Relaxed structures: I41md NbP(001) on P42/mnm CrO2(100)

6 cells of NbP(001) on 5 of CrO2(100), with [2-10] along [012]; the film is strained by −1.5% and −2.3% in the plane and +1.8% along its normal. The learned potential PET-MAD placed the film on the substrate, for up to three pairs of terminations. DFT then relaxed up to 6 Å on each side of the interface, with the rest of the substrate held and the rest of the film rigid, and the same atoms of each slab alone.

The interface (30 Cr, 30 Nb, 60 O and 30 P atoms), relaxed in r2SCAN+rVV10:
150
Lattice="-5.8283 4.4063 0 -2.9141 -8.8125 0 0 0 40.32" pbc="T T F"
O -2.914 -7.479 6.679
O -5.828 -3.073 6.679
O -2.914 -3.073 6.679
O -5.828 1.333 6.679
O -2.914 1.333 6.679
Cr -4.371 -6.609 7.549
Cr -7.285 -2.203 7.549
Cr -4.371 -2.203 7.549
Cr -1.457 -2.203 7.549
Cr -4.371 2.203 7.549
O -5.828 -5.74 8.419
O -2.914 -5.74 8.419
O -5.828 -1.333 8.419
O -2.914 -1.333 8.419
O -5.828 3.073 8.419
O -7.285 -3.537 8.883
O -4.371 -3.537 8.883
O -1.457 -3.537 8.883
O -4.371 0.87 8.883
O -1.457 0.87 8.883
Cr -5.828 -4.406 9.752
Cr -2.914 -4.406 9.752
Cr -5.828 0 9.752
Cr -2.914 0 9.752
Cr 0 0 9.752
O -7.285 -5.276 10.622
O -4.371 -5.276 10.622
O -7.285 -0.87 10.622
O -4.371 -0.87 10.622
O -1.457 -0.87 10.622
O -2.914 -7.479 11.086
O -5.828 -3.073 11.086
O -2.914 -3.073 11.086
O -5.828 1.333 11.086
O -2.914 1.333 11.086
Cr -4.371 -6.609 11.956
Cr -7.285 -2.203 11.956
Cr -4.371 -2.203 11.956
Cr -1.457 -2.203 11.956
Cr -4.371 2.203 11.956
O -5.828 -5.74 12.825
O -2.914 -5.74 12.825
O -5.828 -1.333 12.825
O -2.914 -1.333 12.825
O -5.828 3.073 12.825
O -7.285 -3.537 13.289
O -4.371 -3.537 13.289
O -1.457 -3.537 13.289
O -4.371 0.87 13.289
O -1.457 0.87 13.289
Cr -5.835 -4.41 14.134
Cr -2.918 -4.407 14.132
Cr -5.825 0.001 14.134
Cr -2.906 -0.013 14.143
Cr -0.005 -0.015 14.143
O -7.287 -5.285 15.015
O -4.383 -5.275 15.006
O -7.284 -0.864 15
O -4.366 -0.873 15.016
O -1.454 -0.882 15.032
O -2.916 -7.48 15.484
O -5.814 -3.078 15.499
O -2.929 -3.099 15.539
O -5.835 1.306 15.543
O -2.91 1.306 15.527
Cr -4.37 -6.582 16.291
Cr -7.278 -2.18 16.273
Cr -4.367 -2.173 16.32
Cr -4.369 2.205 16.319
Cr -1.474 -2.223 16.358
O -2.914 -5.734 17.189
O -5.821 -1.336 17.224
O -5.836 -5.756 17.262
O -2.924 -1.328 17.276
O -5.82 3.08 17.284
O -7.274 -3.474 17.709
O -1.431 0.944 17.803
O -1.472 -3.473 17.869
O -4.38 -3.443 17.896
O -4.389 0.992 17.893
Cr -2.921 -8.779 18.359
Cr -5.829 -4.399 18.444
Cr -2.932 -4.477 18.481
Cr -5.836 -0.042 18.474
Cr -2.917 0.007 18.511
O -4.395 -5.453 19.575
O -7.271 -0.911 19.559
O -1.522 -0.838 19.691
O -4.295 -0.617 19.825
O -7.629 -4.477 19.903
Nb -3.338 -1.867 21.199
Nb -4.838 -6.265 21.263
Nb -1.979 -4.917 21.334
Nb -0.394 -0.586 21.312
Nb -4.748 0.885 21.34
Nb -6.402 -3.528 21.352
P -2.71 -7.111 22.325
P -4.156 -4.063 22.287
P -1.142 -2.763 22.257
P -5.605 -1.284 22.304
P -2.577 0.238 22.331
P -6.965 -5.727 22.379
Nb -5.549 -4.905 24.247
Nb -2.644 -3.436 24.215
Nb -7.019 -1.987 24.228
Nb -4.107 -0.511 24.202
Nb -5.568 2.41 24.243
Nb -4.098 -7.86 24.252
P -3.369 -5.633 25.221
P -7.742 -4.194 25.231
P -4.824 -2.7 25.229
P -1.923 -1.252 25.224
P -6.296 0.211 25.222
P -3.374 1.687 25.23
Nb -2.644 -7.12 27.142
Nb -7.015 -5.652 27.142
Nb -4.101 -4.183 27.142
Nb -1.187 -2.714 27.142
Nb -5.558 -1.245 27.142
Nb -2.644 0.223 27.142
P -4.828 -6.387 28.121
P -1.914 -4.918 28.121
P -6.286 -3.449 28.121
P -3.371 -1.98 28.121
P -0.457 -0.512 28.121
P -4.828 0.957 28.121
Nb -3.369 -5.654 30.025
Nb -7.74 -4.185 30.025
Nb -4.826 -2.716 30.025
Nb -1.912 -1.248 30.025
Nb -6.283 0.221 30.025
Nb -3.369 1.69 30.025
P -4.098 -7.858 31.021
P -5.555 -4.92 31.021
P -2.641 -3.452 31.021
P -7.012 -1.983 31.021
P -4.098 -0.514 31.021
P -5.555 2.423 31.021
Nb -4.826 -6.391 32.965
Nb -1.912 -4.923 32.965
Nb -6.283 -3.454 32.965
Nb -3.369 -1.985 32.965
Nb -0.455 -0.516 32.965
Nb -4.826 0.952 32.965
P -2.642 -7.126 33.9
P -7.013 -5.657 33.9
P -4.099 -4.188 33.9
P -1.185 -2.719 33.9
P -5.556 -1.251 33.9
P -2.642 0.218 33.9

The strained slab of I41md NbP(001) alone (30 Nb and 30 P atoms), relaxed in r2SCAN+rVV10:
60
Lattice="-5.8283 4.4063 0 -2.9141 -8.8125 0 0 0 25.6" pbc="T T F"
Nb -4.891 -6.604 6.525
Nb -1.977 -5.135 6.525
Nb -6.348 -3.667 6.525
Nb -3.434 -2.199 6.525
Nb -0.52 -0.73 6.525
Nb -4.892 0.74 6.525
P -2.706 -7.339 7.412
P -4.163 -4.401 7.413
P -1.249 -2.932 7.413
P -5.62 -1.464 7.412
P -2.706 0.005 7.412
P -4.163 2.942 7.413
Nb -5.62 -5.136 9.333
Nb -2.706 -3.667 9.333
Nb -7.077 -2.198 9.332
Nb -4.163 -0.73 9.332
Nb -1.249 0.739 9.332
Nb -5.62 2.208 9.333
P -3.434 -5.87 10.325
P -7.806 -4.401 10.325
P -4.891 -2.932 10.325
P -1.977 -1.464 10.325
P -6.348 0.005 10.325
P -3.434 1.474 10.325
Nb -2.706 -7.339 12.231
Nb -4.163 -4.401 12.231
Nb -1.249 -2.933 12.231
Nb -5.62 -1.464 12.231
Nb -2.706 0.005 12.231
Nb -4.163 2.942 12.231
P -4.89 -6.605 13.211
P -1.976 -5.136 13.211
P -6.347 -3.668 13.211
P -3.433 -2.199 13.211
P -0.519 -0.73 13.211
P -4.89 0.739 13.211
Nb -3.431 -5.872 15.115
Nb -7.802 -4.404 15.115
Nb -4.888 -2.935 15.115
Nb -1.974 -1.466 15.115
Nb -6.345 0.003 15.115
Nb -3.431 1.471 15.115
P -5.617 -5.139 16.111
P -2.703 -3.67 16.111
P -7.074 -2.201 16.111
P -4.16 -0.733 16.111
P -1.246 0.736 16.111
P -5.617 2.205 16.111
Nb -4.888 -6.61 18.054
Nb -1.974 -5.141 18.054
Nb -6.345 -3.672 18.054
Nb -3.431 -2.203 18.054
Nb -0.517 -0.735 18.054
Nb -4.888 0.734 18.054
P -2.704 -7.344 18.989
P -4.161 -4.407 18.989
P -1.247 -2.938 18.989
P -5.618 -1.469 18.989
P -2.704 0 18.989
P -4.161 2.937 18.989
